Relaxed structures from a DFT study of Ge on Se's site in free-standing monolayer 1T-PtSe2

They can include metastable forms and reference structures, such as a clean host or a free molecule. Learned potentials proposed many of the starting structures, and made any amorphous part.

A slab (GePt25Se49, charge -2), relaxed in r2SCAN+rVV10:
75
Lattice="18.4222 0 0 -9.2111 15.9541 0 0 0 19" pbc="T T F"
Se 3.902 4.385 8.077
Se 14.512 4.385 8.076
Se 9.207 13.575 8.078
Se 5.525 1.077 8.229
Se 9.207 1.084 8.244
Se 12.889 1.077 8.229
Se -1.857 7.444 8.229
Se 1.849 7.444 8.229
Se -3.704 10.629 8.244
Se -0.004 10.635 8.213
Se 3.696 10.63 8.244
Se -5.539 13.822 8.229
Se -1.849 13.831 8.213
Se 1.842 13.831 8.213
Se 5.531 13.822 8.23
Se 1.807 1.084 8.26
Se 16.607 1.084 8.26
Se -0.004 4.221 8.26
Se 7.392 4.261 8.255
Se 11.022 4.261 8.255
Se 9.207 7.448 8.258
Se 5.54 7.469 8.255
Se 12.874 7.469 8.255
Se 7.355 10.613 8.256
Se 11.059 10.613 8.255
Pt 3.673 0.007 9.544
Pt 7.362 0.002 9.55
Pt 11.052 0.002 9.55
Pt 14.742 0.007 9.545
Pt -0.004 6.374 9.545
Pt -3.69 12.768 9.55
Pt -0.004 12.766 9.538
Pt -0.004 0.014 9.558
Pt -1.837 3.188 9.557
Pt 1.829 3.187 9.557
Pt 5.535 3.2 9.551
Pt 9.207 3.193 9.591
Pt 12.88 3.2 9.551
Pt 3.692 6.391 9.551
Pt 7.367 6.385 9.579
Pt 11.047 6.385 9.579
Pt 14.722 6.391 9.551
Pt -5.53 9.575 9.591
Pt -1.845 9.572 9.55
Pt 1.837 9.572 9.55
Pt 5.522 9.575 9.591
Pt 9.207 9.572 9.579
Pt 3.682 12.768 9.55
Pt 7.364 12.752 9.552
Pt 11.05 12.752 9.551
Se 3.672 2.145 10.845
Se 14.742 2.145 10.845
Se -1.856 5.305 10.845
Se 1.847 5.305 10.845
Se -7.39 14.893 10.845
Se 7.382 14.893 10.846
Ge -0.004 2.129 10.924
Se 7.352 2.102 10.913
Se 11.062 2.102 10.913
Se 5.516 5.317 10.88
Se 9.207 5.317 10.911
Se 12.898 5.317 10.88
Se -3.658 8.514 10.913
Se -0.004 8.513 10.87
Se 3.651 8.514 10.913
Se 7.362 8.513 10.911
Se 11.053 8.513 10.911
Se -5.513 11.727 10.913
Se -1.839 11.706 10.868
Se 1.831 11.706 10.868
Se 5.505 11.727 10.913
Se 9.207 11.71 10.88
Se -3.687 14.892 10.869
Se -0.004 14.885 10.868
Se 3.679 14.892 10.87

A slab (GePt25Se49, charge -2, net moment 2 μB), relaxed in r2SCAN+rVV10:
75
Lattice="18.4222 0 0 -9.2111 15.9541 0 0 0 19" pbc="T T F"
Se 3.835 4.34 8.101
Se 14.589 4.342 8.104
Se 9.214 13.653 8.103
Se 1.815 1.078 8.236
Se 5.526 1.076 8.204
Se 9.213 1.072 8.231
Se 12.898 1.074 8.203
Se 16.61 1.081 8.234
Se -0.001 4.223 8.233
Se 7.395 4.262 8.229
Se 11.028 4.258 8.23
Se -1.85 7.439 8.205
Se 1.854 7.439 8.199
Se 9.21 7.446 8.232
Se 5.545 7.465 8.227
Se 12.879 7.465 8.231
Se -3.691 10.632 8.231
Se 0.005 10.638 8.213
Se 3.691 10.634 8.23
Se 7.36 10.612 8.227
Se 11.061 10.611 8.231
Se -5.537 13.822 8.206
Se -1.841 13.828 8.212
Se 1.843 13.824 8.216
Se 5.538 13.821 8.2
Pt 3.686 -0.001 9.532
Pt 7.364 0.005 9.539
Pt 11.059 0.01 9.541
Pt 14.736 -0.001 9.53
Pt 1.872 3.209 9.535
Pt 5.545 3.196 9.531
Pt 12.876 3.193 9.532
Pt 16.549 3.209 9.537
Pt -3.696 6.398 9.533
Pt 0 6.385 9.53
Pt 3.698 6.395 9.529
Pt -1.847 9.565 9.541
Pt 1.843 9.564 9.538
Pt 7.363 12.745 9.531
Pt 11.059 12.745 9.533
Pt -3.691 12.764 9.541
Pt -0.002 12.763 9.535
Pt 3.695 12.766 9.54
Pt 9.211 15.919 9.537
Pt 9.212 3.19 9.567
Pt 7.372 6.385 9.554
Pt 11.049 6.383 9.553
Pt -5.524 9.573 9.567
Pt 5.528 9.572 9.566
Pt 9.208 9.568 9.555
Ge -0.001 2.127 10.665
Se 3.699 2.139 10.838
Se 14.723 2.139 10.84
Se -1.86 5.326 10.841
Se 1.859 5.327 10.836
Se -7.372 14.872 10.84
Se 7.37 14.873 10.838
Se 7.359 2.117 10.891
Se 11.062 2.126 10.898
Se 5.525 5.317 10.863
Se 9.211 5.327 10.89
Se 12.894 5.32 10.863
Se -3.68 8.502 10.899
Se -0.001 8.514 10.856
Se 3.67 8.505 10.888
Se 7.378 8.503 10.893
Se 11.047 8.504 10.888
Se -5.526 11.71 10.896
Se -1.838 11.704 10.861
Se 1.836 11.701 10.857
Se 5.525 11.712 10.892
Se 9.212 11.7 10.864
Se -3.68 14.888 10.857
Se -0.003 14.884 10.859
Se 3.68 14.889 10.856

A slab (GePt25Se49, charge +2), relaxed in HSE06:
75
Lattice="18.4601 0 0 -9.23 15.9869 0 0 0 19" pbc="T T F"
Se 1.827 1.061 7.816
Se 16.588 1.051 7.782
Se -0.014 4.25 7.817
Se 5.531 1.064 7.878
Se 9.231 1.064 7.904
Se 12.924 1.061 7.891
Se 3.647 4.237 7.906
Se 11.119 4.248 7.944
Se 14.8 4.242 7.924
Se 7.382 4.259 7.903
Se -1.848 7.452 7.909
Se 1.841 7.456 7.878
Se 5.533 7.461 7.902
Se 9.246 7.47 7.921
Se 12.953 7.458 7.949
Se -3.693 10.658 7.94
Se -0.007 10.654 7.92
Se 3.69 10.66 7.904
Se 7.392 10.703 7.944
Se 11.089 10.686 7.948
Se -5.546 13.858 7.908
Se -1.853 13.851 7.92
Se 1.839 13.852 7.912
Se 5.535 13.859 7.891
Se 9.227 13.894 7.923
Pt -0.025 0.131 9.149
Pt 1.8 3.171 9.116
Pt 3.675 0.02 9.169
Pt 7.374 0.006 9.202
Pt 11.073 0.001 9.206
Pt -1.745 3.11 9.15
Pt 5.513 3.202 9.183
Pt 9.233 3.199 9.209
Pt 12.95 3.2 9.217
Pt -3.661 6.356 9.232
Pt 0.009 6.371 9.169
Pt 3.683 6.371 9.183
Pt 7.385 6.395 9.206
Pt 11.087 6.393 9.229
Pt -1.844 9.582 9.226
Pt 1.846 9.581 9.202
Pt 5.54 9.594 9.209
Pt 9.234 9.603 9.228
Pt -7.403 12.836 9.232
Pt -3.7 12.797 9.226
Pt -0.005 12.787 9.22
Pt 3.691 12.787 9.206
Pt 7.4 12.812 9.217
Pt 5.531 15.983 9.176
Pt -5.531 9.596 9.25
Se 3.617 2.141 10.475
Se 11.093 2.138 10.51
Se 7.362 2.153 10.485
Se -1.771 5.238 10.504
Se 1.817 5.26 10.475
Se 5.533 5.326 10.503
Se 9.225 5.334 10.52
Se 12.938 5.314 10.539
Se -3.682 8.495 10.531
Se 0.011 8.487 10.501
Se 3.7 8.497 10.485
Se 7.385 8.52 10.519
Se 11.065 8.521 10.531
Se -5.56 11.749 10.531
Se -1.852 11.721 10.526
Se 1.852 11.713 10.511
Se 5.553 11.736 10.509
Se 9.224 11.745 10.539
Se -0.007 14.932 10.511
Se 3.7 14.926 10.503
Se -7.426 15.032 10.503
Se -3.72 14.951 10.501
Se 14.883 2.069 10.561
Se 7.388 15.053 10.56
Ge 17.496 1.573 11.218

A slab (GePt25Se49), relaxed in HSE06:
75
Lattice="18.4601 0 0 -9.23 15.9869 0 0 0 19" pbc="T T F"
Se 9.23 13.719 8.15
Se 5.543 1.061 8.24
Se 9.23 1.062 8.242
Se 12.917 1.061 8.24
Se 3.81 4.331 8.15
Se 7.403 4.264 8.219
Se 11.057 4.264 8.219
Se 14.651 4.331 8.151
Se -1.845 7.467 8.24
Se 1.844 7.467 8.24
Se 5.548 7.477 8.219
Se 9.23 7.461 8.208
Se 12.911 7.477 8.219
Se 7.375 10.641 8.219
Se 11.085 10.641 8.219
Se -3.689 10.66 8.242
Se 0 10.662 8.241
Se 3.689 10.66 8.242
Se -5.531 13.853 8.24
Se -1.843 13.854 8.241
Se 1.843 13.854 8.241
Se 5.531 13.853 8.24
Se 1.851 1.063 8.256
Se 16.609 1.063 8.256
Se 0 4.269 8.256
Pt 1.919 3.239 9.535
Pt 5.565 3.205 9.523
Pt 9.23 3.198 9.535
Pt 12.895 3.205 9.524
Pt 16.541 3.24 9.536
Pt 3.712 6.415 9.524
Pt 7.391 6.399 9.516
Pt 11.069 6.399 9.516
Pt 14.748 6.415 9.524
Pt -5.538 9.592 9.535
Pt -1.845 9.596 9.545
Pt 1.845 9.596 9.545
Pt 5.538 9.592 9.535
Pt 9.23 9.584 9.516
Pt -3.689 12.789 9.545
Pt 0 12.79 9.547
Pt 3.689 12.789 9.545
Pt 7.377 12.762 9.523
Pt 11.083 12.762 9.523
Pt 9.23 15.903 9.535
Pt -1.843 15.985 9.545
Pt 1.843 15.985 9.545
Pt 0 6.404 9.552
Pt -5.53 15.982 9.552
Pt 5.53 15.983 9.551
Ge 0 2.131 10.391
Se 7.388 2.129 10.849
Se 11.072 2.129 10.849
Se 3.728 2.151 10.832
Se 14.731 2.15 10.833
Se 5.552 5.337 10.821
Se 9.23 5.333 10.827
Se 12.908 5.337 10.821
Se -1.881 5.352 10.833
Se 1.88 5.351 10.833
Se -3.692 8.532 10.849
Se 0 8.529 10.849
Se 3.691 8.531 10.849
Se 7.388 8.524 10.827
Se 11.072 8.524 10.827
Se -5.533 11.722 10.849
Se 5.533 11.722 10.849
Se 9.23 11.708 10.821
Se -7.382 14.88 10.832
Se -3.689 14.92 10.849
Se 3.69 14.92 10.849
Se 7.382 14.88 10.832
Se -1.845 11.724 10.85
Se 1.846 11.724 10.85
Se 0 14.921 10.85

A slab (GePt25Se49, charge -1, net moment 1 μB), relaxed in HSE06:
75
Lattice="18.4601 0 0 -9.23 15.9869 0 0 0 19" pbc="T T F"
Se 3.845 4.351 8.137
Se 14.616 4.351 8.137
Se 9.23 13.679 8.136
Se 5.54 1.07 8.243
Se 9.23 1.073 8.246
Se 12.92 1.07 8.243
Se 7.407 4.268 8.243
Se 11.053 4.268 8.243
Se -1.851 7.46 8.243
Se 1.85 7.46 8.243
Se 5.553 7.478 8.243
Se 9.23 7.461 8.241
Se 12.907 7.478 8.243
Se 7.376 10.636 8.243
Se 11.084 10.636 8.243
Se -3.698 10.654 8.246
Se 0 10.657 8.23
Se 3.698 10.654 8.246
Se -5.541 13.852 8.243
Se -1.847 13.856 8.23
Se 1.847 13.856 8.23
Se 5.541 13.852 8.243
Se 1.827 1.077 8.284
Se 16.633 1.077 8.284
Se 0 4.242 8.284
Pt 3.692 0 9.549
Pt 7.384 -0.001 9.541
Pt 11.076 -0.001 9.541
Pt 14.768 0 9.549
Pt 1.887 3.221 9.545
Pt 5.559 3.204 9.536
Pt 12.901 3.204 9.536
Pt 16.573 3.221 9.546
Pt 0 6.395 9.549
Pt 3.709 6.41 9.536
Pt 7.389 6.398 9.544
Pt 11.071 6.398 9.544
Pt 14.751 6.41 9.536
Pt -1.845 9.593 9.541
Pt 1.845 9.593 9.541
Pt 9.23 9.586 9.544
Pt -3.691 12.79 9.541
Pt 0 12.79 9.533
Pt 3.691 12.79 9.541
Pt 7.379 12.768 9.536
Pt 11.081 12.768 9.536
Pt 9.23 15.939 9.545
Pt 9.23 3.197 9.557
Pt -5.538 9.592 9.557
Pt 5.538 9.592 9.557
Ge 0 2.131 10.655
Se 3.716 2.146 10.832
Se 14.744 2.146 10.832
Se -1.87 5.343 10.833
Se 1.87 5.343 10.832
Se 5.543 5.332 10.837
Se 12.917 5.332 10.837
Se 0 8.532 10.843
Se -1.841 11.727 10.84
Se 1.841 11.727 10.84
Se 9.23 11.718 10.837
Se -7.385 14.894 10.832
Se -3.687 14.918 10.843
Se 0 14.916 10.84
Se 3.687 14.918 10.843
Se 7.385 14.894 10.832
Se 7.385 2.116 10.863
Se 11.075 2.116 10.864
Se 9.23 5.329 10.854
Se -3.679 8.535 10.864
Se 3.679 8.535 10.864
Se 7.384 8.527 10.854
Se 11.076 8.527 10.854
Se -5.524 11.731 10.863
Se 5.524 11.731 10.863

A slab (GePt25Se49, charge -1, net moment 1 μB), relaxed in HSE06:
75
Lattice="18.4601 0 0 -9.23 15.9869 0 0 0 19" pbc="T T F"
Se 3.85 4.354 8.134
Se 14.611 4.354 8.135
Se 9.23 13.674 8.134
Se 5.541 1.071 8.242
Se 9.23 1.074 8.248
Se 12.919 1.071 8.243
Se 7.408 4.269 8.247
Se 11.052 4.268 8.247
Se -1.852 7.461 8.243
Se 1.851 7.461 8.242
Se 5.555 7.479 8.246
Se 9.23 7.461 8.246
Se 12.905 7.479 8.247
Se 7.376 10.634 8.247
Se 11.084 10.634 8.247
Se -3.699 10.654 8.248
Se 0 10.657 8.232
Se 3.699 10.654 8.248
Se -5.54 13.85 8.242
Se -1.847 13.856 8.232
Se 1.847 13.856 8.232
Se 5.541 13.851 8.243
Se 1.829 1.076 8.276
Se 16.631 1.076 8.277
Se 0 4.244 8.276
Pt 3.692 0 9.546
Pt 7.384 -0.001 9.542
Pt 11.076 -0.001 9.543
Pt 14.768 0 9.546
Pt 1.888 3.222 9.536
Pt 5.559 3.205 9.537
Pt 12.9 3.205 9.537
Pt 16.572 3.222 9.537
Pt 0 6.395 9.546
Pt 3.709 6.41 9.536
Pt 7.389 6.398 9.549
Pt 11.071 6.398 9.549
Pt 14.751 6.41 9.537
Pt -1.845 9.593 9.542
Pt 1.845 9.593 9.542
Pt 9.23 9.586 9.549
Pt -3.691 12.79 9.542
Pt 0 12.79 9.535
Pt 3.691 12.79 9.542
Pt 7.379 12.768 9.537
Pt 11.081 12.768 9.537
Pt 9.23 15.939 9.537
Pt 9.23 3.197 9.561
Pt -5.538 9.592 9.561
Pt 5.538 9.592 9.561
Ge 0 2.132 10.644
Se 3.712 2.146 10.828
Se 14.748 2.146 10.828
Se -1.869 5.34 10.828
Se 1.869 5.339 10.828
Se 5.541 5.331 10.839
Se 12.919 5.331 10.839
Se 0 8.531 10.843
Se -1.841 11.727 10.842
Se 1.841 11.727 10.842
Se 9.23 11.72 10.839
Se -7.386 14.896 10.828
Se -3.689 14.919 10.843
Se 0 14.916 10.842
Se 3.689 14.919 10.843
Se 7.387 14.896 10.828
Se 7.384 2.116 10.866
Se 11.076 2.116 10.866
Se 9.23 5.328 10.859
Se -3.678 8.534 10.866
Se 3.678 8.534 10.866
Se 7.383 8.527 10.858
Se 11.077 8.527 10.858
Se -5.524 11.732 10.866
Se 5.524 11.732 10.866

A slab (GePt25Se49, charge -2), relaxed in HSE06:
75
Lattice="18.4601 0 0 -9.23 15.9869 0 0 0 19" pbc="T T F"
Se 3.926 4.398 8.1
Se 14.535 4.398 8.1
Se 9.23 13.586 8.1
Se 0 10.654 8.239
Se -1.849 13.857 8.239
Se 1.849 13.857 8.239
Se 1.816 1.083 8.284
Se 5.543 1.078 8.254
Se 9.23 1.085 8.271
Se 12.917 1.078 8.254
Se 16.644 1.083 8.285
Se 0 4.228 8.284
Se 7.416 4.271 8.285
Se 11.044 4.271 8.285
Se -1.86 7.459 8.254
Se 1.859 7.459 8.254
Se 5.56 7.485 8.285
Se 9.23 7.461 8.291
Se 12.9 7.485 8.285
Se -3.708 10.649 8.271
Se 3.708 10.649 8.271
Se 7.374 10.627 8.285
Se 11.086 10.627 8.285
Se -5.546 13.844 8.254
Se 5.546 13.844 8.254
Pt 3.684 0.005 9.545
Pt 14.776 0.005 9.545
Pt 1.85 3.2 9.542
Pt 16.61 3.2 9.543
Pt 0 6.386 9.545
Pt 0 12.79 9.541
Pt 9.23 15.982 9.543
Pt 7.381 0 9.555
Pt 11.079 0 9.555
Pt 5.556 3.206 9.554
Pt 9.23 3.196 9.601
Pt 12.904 3.206 9.555
Pt 3.708 6.406 9.554
Pt 7.388 6.397 9.59
Pt 11.073 6.397 9.59
Pt 14.752 6.406 9.555
Pt -5.537 9.593 9.601
Pt -1.845 9.59 9.555
Pt 1.844 9.59 9.555
Pt 5.537 9.593 9.601
Pt 9.23 9.588 9.59
Pt -3.693 12.792 9.555
Pt 3.693 12.792 9.555
Pt 7.382 12.77 9.555
Pt 11.078 12.77 9.555
Se 3.689 2.147 10.821
Se 14.771 2.147 10.822
Se -1.858 5.319 10.822
Se 1.858 5.318 10.821
Se -7.399 14.916 10.822
Se 7.399 14.916 10.822
Ge 0 2.132 10.896
Se 7.375 2.102 10.898
Se 11.085 2.102 10.898
Se 5.531 5.325 10.863
Se 9.23 5.324 10.9
Se 12.929 5.325 10.863
Se -3.662 8.533 10.898
Se 0 8.528 10.85
Se 3.662 8.533 10.898
Se 7.38 8.529 10.9
Se 11.08 8.529 10.9
Se -5.517 11.747 10.898
Se -1.838 11.729 10.851
Se 1.838 11.729 10.851
Se 5.517 11.747 10.898
Se 9.23 11.732 10.863
Se -3.691 14.921 10.85
Se 0 14.912 10.851
Se 3.691 14.921 10.85

A slab (GePt25Se49, charge +2, net moment 2 μB), relaxed in rev-vdW-DF2:
75
Lattice="18.5935 0 0 -9.2967 16.1024 0 0 0 19" pbc="T T F"
Se 3.809 4.346 8.113
Se 7.447 4.287 8.139
Se 11.146 4.287 8.139
Se 14.785 4.346 8.114
Se 5.577 7.527 8.138
Se 9.297 7.514 8.113
Se 13.016 7.526 8.139
Se 7.427 10.73 8.138
Se 11.167 10.73 8.139
Se 9.297 13.851 8.114
Se 5.569 1.057 8.203
Se 9.297 1.054 8.189
Se 13.024 1.057 8.203
Se -1.841 7.515 8.202
Se 1.841 7.516 8.201
Se -3.702 10.745 8.189
Se 0 10.74 8.21
Se 3.702 10.745 8.188
Se -5.568 13.971 8.203
Se -1.855 13.953 8.21
Se 1.855 13.953 8.21
Se 5.568 13.971 8.203
Se 1.858 1.074 8.257
Se 16.737 1.073 8.257
Se 0.001 4.292 8.256
Pt 5.592 3.229 9.493
Pt 9.297 3.217 9.488
Pt 13.001 3.23 9.494
Pt 3.734 6.449 9.491
Pt 7.441 6.443 9.451
Pt 11.152 6.443 9.452
Pt 14.86 6.449 9.493
Pt -5.575 9.664 9.487
Pt -1.858 9.664 9.531
Pt 1.858 9.664 9.53
Pt 5.575 9.663 9.487
Pt 9.297 9.657 9.452
Pt -3.716 12.882 9.532
Pt 0 12.882 9.541
Pt 3.716 12.882 9.531
Pt 7.438 12.865 9.493
Pt 11.156 12.865 9.494
Pt -1.858 16.1 9.532
Pt 1.858 16.1 9.532
Pt 1.937 3.265 9.587
Pt 16.658 3.265 9.587
Pt 0 6.449 9.565
Pt 9.297 16.012 9.588
Pt -5.57 16.098 9.567
Pt 5.571 16.098 9.567
Ge 0.001 2.146 10.494
Se 7.44 2.162 10.833
Se 11.153 2.162 10.833
Se 5.6 5.381 10.813
Se 9.296 5.379 10.791
Se 12.993 5.381 10.815
Se -3.733 8.583 10.833
Se 3.733 8.583 10.832
Se 7.447 8.582 10.79
Se 11.146 8.582 10.791
Se -5.589 11.798 10.833
Se 5.59 11.798 10.833
Se 9.297 11.782 10.815
Se 3.77 2.163 10.887
Se 14.825 2.163 10.886
Se -1.898 5.403 10.885
Se 1.899 5.404 10.885
Se 0 8.598 10.87
Se -1.865 11.805 10.862
Se 1.865 11.805 10.862
Se -7.426 14.976 10.888
Se -3.71 15.024 10.872
Se 0 15.035 10.863
Se 3.71 15.024 10.872
Se 7.426 14.976 10.886

A slab (GePt25Se49, charge +1, net moment 1 μB), relaxed in rev-vdW-DF2:
75
Lattice="18.5935 0 0 -9.2967 16.1024 0 0 0 19" pbc="T T F"
Se 3.811 4.357 8.121
Se 14.776 4.356 8.116
Se 9.3 7.503 8.144
Se 9.293 13.848 8.13
Se 5.559 1.067 8.219
Se 9.294 1.062 8.208
Se 13.026 1.065 8.215
Se -0.005 4.319 8.238
Se 7.448 4.279 8.172
Se 11.146 4.281 8.171
Se -1.853 7.531 8.193
Se 1.851 7.533 8.193
Se 5.588 7.52 8.156
Se 13.009 7.52 8.159
Se -3.714 10.749 8.194
Se 3.712 10.747 8.19
Se 7.432 10.721 8.157
Se 11.166 10.724 8.161
Se -0.003 10.753 8.203
Se -5.58 13.973 8.215
Se -1.863 13.963 8.213
Se 1.855 13.962 8.211
Se 5.572 13.968 8.209
Se 1.842 1.088 8.267
Se 16.737 1.086 8.262
Pt 7.431 0.004 9.541
Pt 11.157 0.002 9.539
Pt 5.58 3.233 9.514
Pt 9.298 3.214 9.519
Pt 13.015 3.23 9.511
Pt 7.444 6.435 9.48
Pt 11.155 6.435 9.483
Pt 0 6.471 9.542
Pt 3.734 6.465 9.496
Pt 14.864 6.455 9.498
Pt 9.299 9.645 9.474
Pt -5.576 9.657 9.501
Pt -1.861 9.675 9.525
Pt 1.859 9.676 9.523
Pt 5.578 9.657 9.495
Pt 7.428 12.848 9.505
Pt -3.722 12.887 9.535
Pt -0.003 12.891 9.538
Pt 3.716 12.884 9.531
Pt 11.157 12.854 9.509
Pt 3.711 0.001 9.573
Pt 1.905 3.287 9.573
Pt 16.684 3.277 9.572
Pt 9.285 16.011 9.589
Pt 5.576 16.098 9.567
Ge 0.009 2.112 10.504
Se 5.588 5.387 10.827
Se 9.299 5.373 10.822
Se 13.01 5.38 10.832
Se -3.721 8.586 10.84
Se 3.723 8.594 10.837
Se 7.443 8.578 10.807
Se 11.152 8.577 10.812
Se -5.583 11.794 10.845
Se 5.577 11.792 10.841
Se 9.293 11.771 10.82
Se 3.74 2.173 10.882
Se 7.431 2.16 10.855
Se 11.165 2.158 10.854
Se 14.854 2.163 10.884
Se -1.88 5.41 10.869
Se 1.889 5.42 10.864
Se 0 8.611 10.859
Se -1.865 11.813 10.86
Se 1.86 11.813 10.859
Se -7.436 14.963 10.879
Se -3.721 15.028 10.874
Se -0.002 15.039 10.865
Se 3.714 15.024 10.871
Se 7.423 14.956 10.876

A slab (GePt25Se49), relaxed in rev-vdW-DF2:
75
Lattice="18.5935 0 0 -9.2967 16.1024 0 0 0 19" pbc="T T F"
Se 3.833 4.36 8.127
Se 14.76 4.36 8.127
Se 9.297 13.823 8.127
Se 5.579 1.068 8.218
Se 9.297 1.069 8.214
Se 13.015 1.068 8.219
Se 7.452 4.293 8.19
Se 11.141 4.293 8.19
Se -1.855 7.518 8.218
Se 1.855 7.518 8.218
Se 5.585 7.528 8.19
Se 9.297 7.514 8.177
Se 13.009 7.528 8.19
Se -3.715 10.737 8.213
Se 0 10.738 8.215
Se 3.715 10.737 8.214
Se 7.429 10.722 8.19
Se 11.164 10.722 8.19
Se -5.573 13.957 8.218
Se -1.857 13.954 8.215
Se 1.857 13.954 8.216
Se 5.573 13.957 8.218
Se 1.861 1.073 8.251
Se 16.732 1.073 8.252
Se 0 4.296 8.251
Pt 5.602 3.227 9.524
Pt 9.297 3.221 9.528
Pt 12.991 3.227 9.524
Pt 7.444 6.444 9.508
Pt 11.15 6.444 9.508
Pt 3.736 6.458 9.523
Pt 14.857 6.458 9.524
Pt -5.578 9.661 9.528
Pt -1.859 9.664 9.542
Pt 1.859 9.664 9.542
Pt 5.578 9.661 9.528
Pt 9.297 9.654 9.508
Pt -3.716 12.881 9.542
Pt 0 12.882 9.544
Pt 3.716 12.881 9.543
Pt 7.431 12.858 9.524
Pt 11.162 12.858 9.523
Pt -1.857 16.101 9.542
Pt 1.857 16.101 9.543
Pt 1.924 3.258 9.562
Pt 16.669 3.258 9.562
Pt 0 6.451 9.559
Pt 9.297 16.028 9.561
Pt -5.57 16.098 9.559
Pt 5.57 16.098 9.56
Ge 0 2.147 10.478
Se 5.594 5.377 10.842
Se 9.297 5.372 10.842
Se 12.999 5.377 10.842
Se 7.442 8.585 10.841
Se 11.152 8.586 10.841
Se 9.297 11.79 10.842
Se 7.441 2.146 10.868
Se 11.153 2.146 10.868
Se 3.759 2.165 10.865
Se 14.835 2.165 10.866
Se -1.895 5.394 10.865
Se 1.895 5.394 10.865
Se -3.719 8.591 10.867
Se 0 8.596 10.872
Se 3.719 8.591 10.867
Se -5.575 11.806 10.867
Se -1.859 11.809 10.869
Se 1.859 11.808 10.87
Se 5.576 11.806 10.868
Se -7.433 14.985 10.865
Se -3.712 15.025 10.873
Se 0 15.029 10.87
Se 3.712 15.025 10.873
Se 7.433 14.985 10.865

A slab (GePt25Se49, charge -1, net moment 1 μB), relaxed in rev-vdW-DF2:
75
Lattice="18.5935 0 0 -9.2967 16.1024 0 0 0 19" pbc="T T F"
Se 3.872 4.382 8.114
Se 14.722 4.382 8.113
Se 9.297 13.779 8.113
Se 5.578 1.077 8.223
Se 9.297 1.08 8.224
Se 13.016 1.077 8.223
Se 7.457 4.297 8.219
Se 11.136 4.297 8.219
Se -1.862 7.513 8.223
Se 1.862 7.513 8.223
Se 5.591 7.53 8.219
Se 9.297 7.514 8.215
Se 13.003 7.53 8.219
Se -3.725 10.732 8.223
Se 0 10.734 8.21
Se 3.725 10.732 8.223
Se 7.43 10.716 8.219
Se 11.163 10.716 8.218
Se -5.581 13.954 8.223
Se -1.86 13.956 8.21
Se 1.86 13.956 8.21
Se 5.581 13.954 8.223
Se 1.837 1.086 8.271
Se 16.756 1.086 8.271
Se 0 4.269 8.27
Pt 7.437 -0.001 9.543
Pt 11.156 -0.001 9.543
Pt 5.596 3.226 9.539
Pt 12.997 3.226 9.539
Pt 7.442 6.444 9.542
Pt 11.152 6.444 9.542
Pt 3.733 6.454 9.539
Pt 14.86 6.454 9.539
Pt -1.858 9.662 9.542
Pt 1.858 9.662 9.542
Pt 9.297 9.656 9.541
Pt -3.718 12.883 9.542
Pt 0 12.882 9.536
Pt 3.718 12.883 9.542
Pt 7.433 12.863 9.539
Pt 11.16 12.863 9.539
Pt 3.719 0 9.555
Pt 14.874 0 9.555
Pt 1.891 3.239 9.567
Pt 9.297 3.221 9.555
Pt 16.702 3.239 9.567
Pt 0 6.442 9.555
Pt -5.578 9.661 9.554
Pt 5.578 9.661 9.555
Pt 9.297 16.065 9.567
Ge 0 2.147 10.728
Se 7.436 2.133 10.887
Se 11.158 2.133 10.886
Se 3.741 2.162 10.861
Se 14.852 2.162 10.861
Se -1.883 5.38 10.861
Se 1.883 5.38 10.861
Se 5.584 5.371 10.862
Se 9.297 5.367 10.874
Se 13.01 5.371 10.861
Se -3.706 8.594 10.886
Se 0 8.595 10.869
Se 3.706 8.594 10.886
Se 7.437 8.588 10.874
Se 11.156 8.588 10.874
Se -5.567 11.816 10.886
Se -1.855 11.811 10.865
Se 1.855 11.811 10.865
Se 5.567 11.816 10.886
Se 9.297 11.802 10.861
Se -7.439 15.002 10.861
Se -3.712 15.025 10.869
Se 0 15.024 10.865
Se 3.712 15.025 10.869
Se 7.439 15.002 10.861

A slab (GePt25Se49, charge -2), relaxed in rev-vdW-DF2:
75
Lattice="18.5935 0 0 -9.2967 16.1024 0 0 0 19" pbc="T T F"
Se 3.944 4.424 8.073
Se 14.649 4.424 8.072
Se 9.297 13.697 8.074
Se 5.582 1.085 8.225
Se 9.297 1.091 8.24
Se 13.012 1.085 8.225
Se -1.871 7.511 8.226
Se 1.871 7.511 8.226
Se -3.734 10.726 8.241
Se 0 10.731 8.209
Se 3.734 10.726 8.241
Se -5.586 13.947 8.225
Se 5.586 13.947 8.226
Se -1.862 13.957 8.209
Se 1.862 13.957 8.209
Se 1.827 1.092 8.252
Se 16.767 1.092 8.252
Se 0 4.256 8.252
Se 7.463 4.3 8.251
Se 11.13 4.299 8.251
Se 5.595 7.534 8.251
Se 9.297 7.515 8.255
Se 12.998 7.534 8.251
Se 7.429 10.711 8.251
Se 11.164 10.71 8.251
Pt 0 0.008 9.548
Pt 3.711 0.004 9.54
Pt 7.435 0 9.547
Pt 11.159 0 9.547
Pt 14.882 0.005 9.54
Pt -1.853 3.217 9.548
Pt 1.853 3.217 9.548
Pt 5.591 3.227 9.55
Pt 13.002 3.227 9.55
Pt 0 6.432 9.54
Pt 14.863 6.449 9.55
Pt -1.858 9.659 9.547
Pt 1.858 9.659 9.548
Pt -3.72 12.884 9.547
Pt 0 12.882 9.535
Pt 3.72 12.884 9.548
Pt 9.297 3.22 9.588
Pt 3.73 6.449 9.55
Pt 7.44 6.443 9.576
Pt 11.153 6.443 9.576
Pt -5.578 9.662 9.588
Pt 5.578 9.662 9.588
Pt 9.297 9.659 9.576
Pt 7.436 12.868 9.551
Pt 11.158 12.868 9.55
Se 3.71 2.163 10.84
Se 14.884 2.163 10.84
Se -1.869 5.351 10.84
Se 1.869 5.351 10.84
Se -7.455 15.029 10.841
Se 7.456 15.029 10.841
Ge 0 2.146 10.928
Se 7.425 2.119 10.912
Se 11.169 2.119 10.912
Se 5.572 5.364 10.879
Se 9.297 5.363 10.909
Se 13.022 5.364 10.879
Se -3.688 8.591 10.913
Se 0 8.589 10.868
Se 3.688 8.591 10.913
Se 7.434 8.59 10.909
Se 11.16 8.59 10.909
Se -5.56 11.833 10.912
Se -1.852 11.812 10.867
Se 1.852 11.812 10.867
Se 5.56 11.833 10.913
Se 9.297 11.816 10.88
Se -3.718 15.029 10.867
Se 0 15.021 10.867
Se 3.718 15.029 10.868
